Relaxed structures: P21/m Ta2Se3(10-1) on Im-3m Mo(100)

3 cells of Ta2Se3(10-1) on 10 of Mo(100), with [010] along [03-1]; the film is strained by +0.5% and −2.8% in the plane and +0.9% along its normal. The learned potential PET-MAD placed the film on the substrate, for up to three pairs of terminations. DFT then relaxed up to 6 Å on each side of the interface, with the rest of the substrate held and the rest of the film rigid, and the same atoms of each slab alone.

The interface (80 Mo, 36 Se and 24 Ta atoms), relaxed in r2SCAN+rVV10:
140
Lattice="3.1488 9.4465 0 -9.4465 3.1488 0 0 0 35.84" pbc="T T F"
Mo -4.713 1.579 6.782
Mo -1.565 1.579 6.782
Mo -7.862 4.728 6.782
Mo -4.714 4.728 6.782
Mo -1.565 4.728 6.782
Mo -7.862 7.877 6.782
Mo -4.714 7.877 6.782
Mo -1.565 7.877 6.782
Mo 1.584 7.877 6.782
Mo -4.714 11.026 6.782
Mo -9.444 3.149 8.135
Mo -6.295 3.149 8.135
Mo -3.146 3.149 8.135
Mo 0.003 3.149 8.135
Mo -6.295 6.298 8.135
Mo -3.146 6.298 8.135
Mo 0.003 6.298 8.135
Mo -6.295 9.447 8.135
Mo -3.146 9.447 8.135
Mo 0.003 9.447 8.135
Mo -4.721 1.576 9.795
Mo -1.572 1.576 9.795
Mo -7.87 4.724 9.795
Mo -4.721 4.724 9.795
Mo -1.572 4.724 9.795
Mo -7.87 7.873 9.795
Mo -4.721 7.873 9.795
Mo -1.572 7.873 9.795
Mo 1.577 7.873 9.795
Mo -4.721 11.022 9.795
Mo 0 0 11.328
Mo -6.298 3.149 11.328
Mo -3.149 3.149 11.328
Mo 0 3.149 11.328
Mo -6.298 6.298 11.328
Mo -3.149 6.298 11.328
Mo 0 6.298 11.328
Mo -6.298 9.446 11.328
Mo -3.149 9.446 11.328
Mo 0 9.446 11.328
Mo -4.72 1.585 12.943
Mo -1.581 1.582 12.932
Mo -7.872 4.726 12.923
Mo -4.726 4.747 12.943
Mo -1.581 4.744 12.941
Mo -7.864 7.884 12.941
Mo 1.585 7.875 12.95
Mo -4.715 11.018 12.944
Mo -4.717 7.884 12.968
Mo -1.573 7.885 12.955
Mo -0.003 0.013 14.431
Mo -6.278 3.164 14.431
Mo -3.149 3.169 14.43
Mo 0.002 3.169 14.385
Mo 0.001 6.318 14.434
Mo -6.294 6.317 14.461
Mo -3.145 6.32 14.477
Mo -6.287 9.452 14.479
Mo -3.144 9.461 14.481
Mo 0.006 9.458 14.457
Mo -1.579 1.619 16.047
Mo -7.923 4.744 16.005
Mo -4.658 1.61 16.084
Mo -1.614 4.745 16.065
Mo 1.555 4.737 16.061
Mo -4.735 4.768 16.091
Mo -4.714 7.916 16.137
Mo -1.539 7.899 16.119
Mo 1.611 7.903 16.085
Mo -4.668 11.031 16.05
Mo -0.058 3.215 17.355
Mo 0.028 6.315 17.438
Mo -9.315 3.137 17.502
Mo -6.332 3.194 17.474
Mo -3.233 3.226 17.507
Mo -6.322 6.2 17.547
Mo 0.071 9.545 17.549
Mo -3.175 6.454 17.625
Mo -6.234 9.522 17.617
Mo -2.95 9.581 17.682
Se -4.956 10.766 19.515
Se -1.157 0.735 19.558
Se -7.019 4.444 19.603
Se 1.076 7.032 19.586
Se -0.056 3.862 19.745
Se -6.007 7.614 19.66
Se -1.272 9.464 19.839
Se -3.243 3.143 20.032
Se -2.17 6.337 19.987
Ta -4.598 5.373 20.14
Ta -5.652 2.223 20.18
Ta -3.605 8.435 20.233
Ta -8.791 3.22 21.268
Ta -7.679 6.442 21.337
Ta -6.6 9.603 21.304
Ta -1.132 2.383 21.527
Ta -0.013 5.713 21.488
Ta 0.966 8.757 21.485
Ta -2.068 9.777 22.334
Ta -4.181 3.457 22.383
Ta -3.104 6.662 22.375
Se -6.523 2.502 22.628
Se -5.423 5.659 22.637
Se -4.404 8.822 22.714
Se -8.722 4.975 23.134
Se -2.88 1.295 23.246
Se -1.808 4.445 23.211
Se -0.756 7.609 23.236
Se -7.686 8.182 23.159
Se -6.678 11.325 23.156
Se -4.364 3.552 25.533
Se -3.315 6.701 25.533
Se -2.265 9.85 25.533
Se -7.82 2.955 25.639
Se -6.77 6.104 25.639
Se -5.721 9.252 25.639
Se -0.617 2.303 25.884
Se 0.432 5.452 25.884
Se 1.482 8.601 25.884
Ta -2.992 1.346 26.188
Ta -1.943 4.494 26.188
Ta -0.893 7.643 26.188
Ta -6.027 2.358 27.323
Ta -4.977 5.507 27.323
Ta -3.928 8.656 27.323
Ta -7.878 4.721 27.454
Ta -6.829 7.87 27.454
Ta -5.779 11.019 27.454
Ta -1.482 2.597 28.229
Ta -0.432 5.745 28.229
Ta 0.617 8.894 28.229
Se -3.781 1.611 28.718
Se -2.732 4.76 28.718
Se -1.682 7.909 28.718
Se -0.231 0.427 29.071
Se 0.818 3.576 29.071
Se 1.868 6.725 29.071
Se -6.092 4.133 29.18
Se -5.043 7.282 29.18
Se -3.993 10.431 29.18

The strained slab of P21/m Ta2Se3(10-1) alone (36 Se and 24 Ta atoms), relaxed in r2SCAN+rVV10:
60
Lattice="3.1488 9.4465 0 -9.4465 3.1488 0 0 0 23.04" pbc="T T F"
Se -1.022 0.794 6.634
Se 0.028 3.942 6.634
Se 1.077 7.091 6.634
Se -6.911 4.505 6.73
Se -5.861 7.654 6.73
Se -4.812 10.803 6.73
Se -3.36 3.322 7.149
Se -2.31 6.471 7.149
Se -1.261 9.62 7.149
Ta -5.684 2.347 7.64
Ta -4.634 5.496 7.64
Ta -3.585 8.645 7.64
Ta -8.713 3.356 8.382
Ta -7.663 6.505 8.382
Ta -6.613 9.653 8.382
Ta -1.079 2.562 8.519
Ta -0.029 5.71 8.519
Ta 1.021 8.859 8.519
Ta -4.144 3.583 9.662
Ta -3.095 6.732 9.662
Ta -2.045 9.88 9.662
Se -6.508 2.621 10.01
Se -5.458 5.77 10.01
Se -4.408 8.919 10.01
Se -8.739 5.114 10.217
Se -7.689 8.263 10.217
Se -6.639 11.412 10.217
Se -2.777 1.378 10.329
Se -1.728 4.526 10.329
Se -0.678 7.675 10.329
Se -4.3 3.626 12.683
Se -3.25 6.774 12.683
Se -2.201 9.923 12.683
Se -7.755 3.028 12.789
Se -6.706 6.177 12.789
Se -5.656 9.326 12.789
Se -0.553 2.377 13.034
Se 0.497 5.525 13.034
Se 1.546 8.674 13.034
Ta -2.928 1.419 13.338
Ta -1.878 4.568 13.338
Ta -0.829 7.717 13.338
Ta -5.963 2.432 14.473
Ta -4.913 5.581 14.473
Ta -3.863 8.729 14.473
Ta -7.814 4.795 14.604
Ta -6.764 7.944 14.604
Ta -5.715 11.092 14.604
Ta -1.417 2.67 15.379
Ta -0.368 5.819 15.379
Ta 0.682 8.968 15.379
Se -3.717 1.685 15.868
Se -2.667 4.834 15.868
Se -1.617 7.982 15.868
Se -0.167 0.501 16.221
Se 0.883 3.65 16.221
Se 1.932 6.798 16.221
Se -6.028 4.206 16.331
Se -4.978 7.355 16.331
Se -3.929 10.504 16.331
